Relaxed structures from a DFT study of the aqueous equilibrium [Sn(NH3)(H2O)5]²⁺ ⇌ [Sn(NH3)(OH)(H2O)2]⁺ + 2 H2O + H⁺

They can include metastable forms and fragments. Learned potentials proposed many of the starting structures.

A dissolved species (13 H, 1 N, 5 O and 1 Sn atoms, charge +2, singlet), relaxed in B3LYP-D4 in a continuum of water:
20
pbc="F F F"
Sn 0.856 -0.04 -0.222
N -1.3 0.122 0.542
H -1.498 -0.578 1.263
H -1.48 1.044 0.951
H -1.975 -0.018 -0.216
O -0.131 2.005 -1.483
O 0.966 2.062 1.276
O 0.153 -2.515 0.22
O -0.533 -0.912 -2.274
O 1.231 -0.695 2.245
H 0.568 2.499 -1.943
H -0.758 1.755 -2.182
H 1.85 2.193 1.657
H 0.794 2.865 0.757
H 0.864 -3.126 -0.035
H -0.617 -2.799 -0.301
H -0.303 -1.834 -2.473
H -0.319 -0.422 -3.085
H 0.851 -0.067 2.882
H 0.781 -1.539 2.419

A dissolved species (11 H, 1 N, 4 O and 1 Sn atoms, charge +2, singlet), relaxed in B3LYP-D4 in a continuum of water:
17
pbc="F F F"
Sn -0.595 0.049 -0.815
N 0.459 0.225 1.223
H 0.704 -0.697 1.597
H -0.135 0.689 1.918
H 1.325 0.769 1.151
O 1.696 0.304 -1.643
O 0.428 -2.169 -0.631
O -0.163 2.596 -0.463
O -2.121 -1.197 0.882
H 2.348 -0.291 -1.234
H 2.053 1.201 -1.522
H 0.64 -2.57 -1.491
H -0.155 -2.808 -0.186
H -0.553 3.119 -1.183
H -0.559 2.957 0.348
H -2.919 -1.539 0.445
H -2.454 -0.637 1.603

A dissolved species (9 H, 1 N, 3 O and 1 Sn atoms, charge +2, singlet), relaxed in B3LYP-D4 in a continuum of water:
14
pbc="F F F"
Sn 0.742 -0.137 -1.114
N -0.231 1.542 0.124
H 0.472 2.187 0.5
H -0.887 2.094 -0.439
H -0.756 1.166 0.921
O -0.114 -1.634 0.435
O 2.311 0.116 0.758
O -1.604 -0.272 -1.81
H 0.173 -1.52 1.359
H -1.082 -1.733 0.46
H 3.073 -0.488 0.712
H 1.967 0.029 1.664
H -1.78 -0.982 -2.451
H -2.283 -0.369 -1.12

A dissolved species (7 H, 1 N, 2 O and 1 Sn atoms, charge +2, singlet), relaxed in B3LYP-D4 in a continuum of water:
11
pbc="F F F"
Sn 0.842 -1.103 0.644
N -0.508 0.603 1.372
H -1.305 0.241 1.909
H -0.89 1.162 0.599
H 0.006 1.244 1.987
O -0.932 -1.435 -0.754
O 1.522 0.362 -0.979
H -1.22 -0.694 -1.32
H 2.417 0.735 -0.882
H -0.874 -2.214 -1.337
H 0.941 1.1 -1.24

A dissolved species with 12 outer waters (37 H, 1 N, 17 O and 1 Sn atoms, charge +2, singlet), relaxed in B3LYP-D4 in a continuum of water:
56
pbc="F F F"
Sn 1.561 -0.465 -0.456
N -0.501 0.298 0.257
H -1.148 -0.474 0.439
H -0.419 0.839 1.121
H -0.927 0.9 -0.451
O 1.515 1.698 -1.634
O 2.362 1.221 1.26
O 0.7 -3.184 -0.688
O 0.033 -0.838 -2.482
O 1.183 -1.557 2.001
H 0.854 1.769 -2.358
H 1.376 2.469 -1.029
H 1.831 1.128 2.081
H 2.155 2.132 0.94
H 1.198 -3.62 0.039
H -0.259 -3.3 -0.502
H 0.384 -1.622 -2.974
H 0.043 -0.067 -3.099
H 1.202 -0.834 2.659
H 0.265 -1.923 2.067
O -0.326 3.302 2.414
H -1.244 3.071 2.207
H 0.051 2.492 2.823
O -0.217 1.533 -3.799
H 0.145 1.702 -4.683
H -1.197 1.437 -3.914
O -2.058 -3.226 -0.329
H -2.603 -4.015 -0.474
H -2.387 -2.541 -0.961
O -2.642 -1.11 -2.02
H -1.666 -0.996 -2.154
H -2.882 -0.473 -1.331
O -1.829 -0.048 3.431
H -2.362 0.539 2.874
H -1.774 -0.899 2.934
O 1.362 3.582 0.282
H 1.854 4.434 0.325
H 0.689 3.59 1.006
O -1.393 -2.456 2.189
H -1.551 -3.206 2.783
H -1.72 -2.742 1.299
O -2.873 0.96 -4.021
H -3.503 1.623 -3.699
H -2.94 0.216 -3.384
O 2.362 -3.954 1.403
H 2.08 -3.105 1.814
H 2.105 -4.641 2.037
O 0.701 0.861 3.492
H 0.997 0.961 4.409
H -0.235 0.518 3.534
O 1.126 -3.171 -3.35
H 0.55 -3.8 -3.81
H 1.026 -3.375 -2.387
O 2.803 5.938 0.321
H 2.438 6.627 0.9
H 3.707 5.804 0.648

A dissolved species with 12 outer waters (35 H, 1 N, 16 O and 1 Sn atoms, charge +2, singlet), relaxed in B3LYP-D4 in a continuum of water:
53
pbc="F F F"
Sn -1.413 -1.356 -1.388
N -0.636 -1.247 0.781
H -0.653 -2.16 1.24
H -1.234 -0.618 1.323
H 0.318 -0.887 0.842
O 0.775 -0.982 -2.073
O -0.51 -3.576 -1.328
O -1.131 1.172 -0.755
O -3.141 -2.672 0.334
H 1.466 -0.849 -1.37
H 0.841 -0.198 -2.691
H 0.129 -3.704 -2.047
H -0.049 -3.899 -0.487
H -1.048 1.901 -1.412
H -1.775 1.455 -0.062
H -3.872 -3.082 -0.154
H -3.549 -1.935 0.866
O 0.849 1.071 -3.775
H 0.464 1.875 -3.348
H 1.743 1.328 -4.046
O 1.208 1.686 0.586
H 1.487 2.548 0.197
H 0.392 1.456 0.076
O 2.413 -2.572 1.75
H 2.477 -1.814 1.122
H 2.18 -2.172 2.602
O -1.859 -4.321 2.153
H -1.919 -3.874 3.01
H -2.364 -3.747 1.528
O -0.306 1.805 2.888
H -0.114 1.016 3.419
H 0.336 1.773 2.137
O -2.618 1.638 1.474
H -1.825 1.716 2.07
H -3.132 2.448 1.611
O 2.57 -0.52 -0.107
H 3.477 -0.35 -0.403
H 2.201 0.359 0.18
O 0.582 -4.452 0.887
H 1.204 -3.77 1.24
H -0.22 -4.421 1.461
O 1.714 4.037 -0.782
H 2.58 4.09 -1.26
H 1.616 4.883 -0.318
O -0.293 3.163 -2.425
H 0.4 3.591 -1.862
H -0.755 3.879 -2.887
O 4.095 4.135 -2.116
H 3.991 4.065 -3.079
H 4.687 3.403 -1.882
O -4.11 -0.64 1.804
H -4.104 -0.86 2.748
H -3.563 0.181 1.727

A dissolved species (8 H, 1 N, 3 O and 1 Sn atoms, charge +1, singlet), relaxed in B3LYP-D4 in a continuum of water:
13
pbc="F F F"
Sn -0.88 -0.594 0.101
N 0.73 0.386 -1.234
H 1.325 1.007 -0.675
H 0.32 0.949 -1.985
H 1.341 -0.311 -1.67
O 0.179 0.291 1.655
O 1.02 -2.305 0.158
O -1.767 1.775 -0.25
H -0.216 0.082 2.516
H 0.689 -3.217 0.207
H 1.548 -2.187 0.966
H -1.551 2.326 0.522
H -2.737 1.799 -0.31

A dissolved species (6 H, 1 N, 2 O and 1 Sn atoms, charge +1, singlet), relaxed in B3LYP-D4 in a continuum of water:
10
pbc="F F F"
Sn -0.577 -1.079 1.034
N 0.96 0.653 0.774
H 0.592 1.543 1.128
H 1.214 0.796 -0.21
H 1.826 0.458 1.287
O -1.754 0.107 -0.634
O 0.357 -2.139 -0.462
H 0.808 -1.606 -1.136
H -1.252 0.333 -1.437
H -2.176 0.935 -0.343

A dissolved species (10 H, 1 N, 4 O and 1 Sn atoms, charge +1, singlet), relaxed in B3LYP-D4 in a continuum of water:
16
pbc="F F F"
Sn -0.405 -0.64 -0.246
N 1.183 0.481 -1.61
H 0.761 0.828 -2.477
H 1.949 -0.147 -1.872
H 1.599 1.286 -1.132
O 0.598 0.097 1.422
O -2.391 -0.315 1.84
O 1.652 -2.28 -0.272
O -1.33 1.698 -0.51
H 1.552 0.193 1.275
H -2.229 0.531 2.286
H -3.265 -0.208 1.433
H 1.422 -3.148 -0.642
H 1.93 -2.467 0.64
H -0.806 2.345 -0.008
H -2.22 1.75 -0.125

A dissolved species (8 H, 1 N, 3 O and 1 Sn atoms, charge +1, singlet), relaxed in B3LYP-D4 in a continuum of water:
13
pbc="F F F"
Sn -1.213 -0.423 -0.303
N 1.076 -0.005 -0.531
H 1.257 0.808 -1.128
H 1.559 -0.806 -0.95
H 1.52 0.176 0.375
O -0.207 -2.408 0.943
O -1.288 1.988 -1.121
O -1.247 0.46 1.568
H -0.695 2.591 -0.642
H -0.388 0.765 1.901
H 0.485 -2.177 1.585
H 0.202 -3.07 0.361
H -1.06 2.1 -2.059

A dissolved species with 12 outer waters (32 H, 1 N, 15 O and 1 Sn atoms, charge +1, singlet), relaxed in B3LYP-D4 in a continuum of water:
49
pbc="F F F"
Sn -1.638 -1.452 1.185
N -0.597 0.308 0.148
H -1.163 1.158 0.164
H -0.391 0.095 -0.83
H 0.292 0.53 0.599
O -0.986 -0.48 2.963
O 0.864 -2.098 0.924
O -3.435 0.258 1.247
H -1.34 -0.912 3.756
H 1.107 -3.06 0.934
H 1.353 -1.652 1.653
H -3.039 1.055 1.679
H -3.658 0.524 0.315
O 2.303 1.345 -1.224
H 2.368 1.454 -0.248
H 2.127 0.386 -1.368
O -3.99 0.838 -1.334
H -4.575 1.6 -1.46
H -3.185 1.038 -1.872
O 0.008 3.406 1.136
H -0.071 3.304 0.163
H 0.827 2.904 1.35
O -0.66 -1.269 -2.955
H -1.065 -0.368 -2.948
H -1.311 -1.839 -2.519
O 1.647 -0.393 2.909
H 2.057 -0.606 3.76
H 0.654 -0.388 3.06
O 1.654 -4.671 0.612
H 2.01 -4.531 -0.302
H 0.933 -5.311 0.51
O 1.737 -1.388 -1.598
H 1.449 -1.598 -0.677
H 0.892 -1.352 -2.111
O 2.299 1.846 1.528
H 2.125 1.049 2.094
H 3.096 2.26 1.893
O 2.688 -3.979 -1.844
H 2.276 -4.411 -2.608
H 2.37 -3.043 -1.874
O 0.11 2.864 -1.667
H 0.375 3.624 -2.207
H 0.933 2.308 -1.567
O -1.739 1.266 -2.849
H -1.945 1.627 -3.725
H -1.073 1.889 -2.452
O -1.928 2.082 2.663
H -1.494 1.224 2.889
H -1.271 2.559 2.104

A dissolved species with 12 outer waters (34 H, 1 N, 16 O and 1 Sn atoms, charge +1, singlet), relaxed in B3LYP-D4 in a continuum of water:
52
pbc="F F F"
Sn -1.185 -0.239 -1.051
N 0.049 1.215 -2.39
H -0.43 1.352 -3.285
H 0.988 0.857 -2.601
H 0.152 2.141 -1.952
O -0.396 0.72 0.644
O -3.434 -0.754 1.567
O 1.04 -1.57 -1.015
O -2.782 1.643 -1.368
H 0.443 1.216 0.527
H -3.058 0.095 1.89
H -4.002 -0.493 0.813
H 0.708 -2.493 -0.891
H 1.591 -1.415 -0.208
H -2.606 2.436 -0.794
H -3.65 1.277 -1.08
O 4.002 0.463 -0.475
H 4.91 0.779 -0.599
H 3.677 0.192 -1.372
O 2.739 -4.196 0.692
H 3.244 -4.58 -0.041
H 1.802 -4.204 0.387
O -5.049 0.273 -0.537
H -5.402 -0.309 -1.229
H -5.821 0.75 -0.194
O -2.173 3.74 0.248
H -2.176 3.198 1.067
H -1.228 3.811 -0.019
O 2.798 -1.47 1.128
H 3.439 -0.908 0.642
H 3.004 -2.415 0.946
O 2.067 2.104 0.563
H 2.333 2.317 1.469
H 2.807 1.565 0.186
O 0.483 -0.932 2.585
H 0.118 -0.296 1.913
H 1.354 -1.165 2.2
O 0.072 -3.961 -0.146
H -0.417 -4.646 -0.625
H -0.566 -3.561 0.506
O 2.733 -0.355 -2.741
H 2.141 -0.979 -2.254
H 3.176 -0.883 -3.422
O -1.424 -2.729 1.741
H -0.708 -2.156 2.112
H -2.156 -2.097 1.558
O -2.21 1.732 2.219
H -1.871 1.841 3.119
H -1.443 1.374 1.675
O 0.405 3.791 -0.786
H 1.095 3.29 -0.288
H 0.815 4.632 -1.034
